Relaxed structures: Fm-3m Pd(111) on Pm-3m VRh3(111)

4 cells of Pd(111) on 1 of VRh3(111), with [01-1] along [10-1]; the film is strained by −3.3% and −3.3% in the plane and +3.5% along its normal. The learned potential PET-MAD placed the film on the substrate, for up to three pairs of terminations. DFT then relaxed up to 6 Å on each side of the interface, with the rest of the substrate held and the rest of the film rigid, and the same atoms of each slab alone.

The interface (Pd24Rh18V6), relaxed in r2SCAN+rVV10:
48
Lattice="5.3306 0 0 -2.6653 4.6164 0 0 0 38.4" pbc="T T F"
Rh 0.001 1.569 6.92
Rh -1.319 3.835 6.917
Rh 1.304 3.842 6.918
V 2.668 1.541 7.077
V -0.008 3.082 8.941
Rh 1.324 0.768 9.075
Rh 4 0.769 9.075
Rh 2.662 3.086 9.075
Rh 2.666 0.004 11.238
Rh 1.334 2.305 11.239
Rh 3.993 2.308 11.239
V 0.005 0.003 11.296
Rh -0.001 1.539 13.407
V 2.667 1.539 13.357
Rh -1.33 3.847 13.409
Rh 1.333 3.848 13.407
Rh 1.322 0.768 15.578
Rh 4 0.769 15.573
Rh 2.662 3.089 15.577
V 0 3.081 15.668
Rh -1.326 2.318 17.695
Rh 1.323 2.315 17.699
V -2.66 4.614 17.737
Rh -0.003 4.609 17.696
Pd 1.328 0.762 19.932
Pd 4.016 0.761 19.924
Pd 2.671 3.088 19.932
Pd 0.004 3.078 19.975
Pd 0.012 1.534 22.265
Pd 2.678 1.534 22.273
Pd -1.321 3.843 22.271
Pd 1.345 3.843 22.265
Pd 0.003 0.001 24.59
Pd 2.67 0 24.596
Pd -1.328 2.309 24.596
Pd 1.337 2.309 24.596
Pd 1.304 0.789 26.915
Pd 3.97 0.789 26.915
Pd -0.028 3.097 26.915
Pd 2.637 3.097 26.915
Pd -0.024 1.558 29.219
Pd 2.641 1.558 29.219
Pd -1.357 3.866 29.219
Pd 1.308 3.866 29.219
Pd 2.639 0.021 31.551
Pd 5.305 0.021 31.551
Pd 1.307 2.329 31.551
Pd 3.972 2.329 31.551

The strained slab of Fm-3m Pd(111) alone (Pd24), relaxed in r2SCAN+rVV10:
24
Lattice="5.3306 0 0 -2.6653 4.6164 0 0 0 25.6" pbc="T T F"
Pd 1.371 0.755 6.986
Pd 4.036 0.756 6.986
Pd 0.038 3.064 6.988
Pd 2.704 3.064 6.986
Pd 0.024 1.531 9.313
Pd 2.69 1.531 9.312
Pd -1.308 3.84 9.313
Pd 1.357 3.84 9.313
Pd -1.317 2.306 11.632
Pd 1.349 2.306 11.632
Pd -2.649 4.614 11.632
Pd 0.016 4.614 11.632
Pd 1.338 0.776 13.949
Pd 4.004 0.776 13.949
Pd 0.006 3.084 13.949
Pd 2.671 3.084 13.949
Pd 0.01 1.544 16.254
Pd 2.675 1.544 16.254
Pd -1.323 3.852 16.254
Pd 1.342 3.852 16.254
Pd 0.008 0.008 18.586
Pd 2.674 0.008 18.586
Pd -1.324 2.316 18.586
Pd 1.341 2.316 18.586
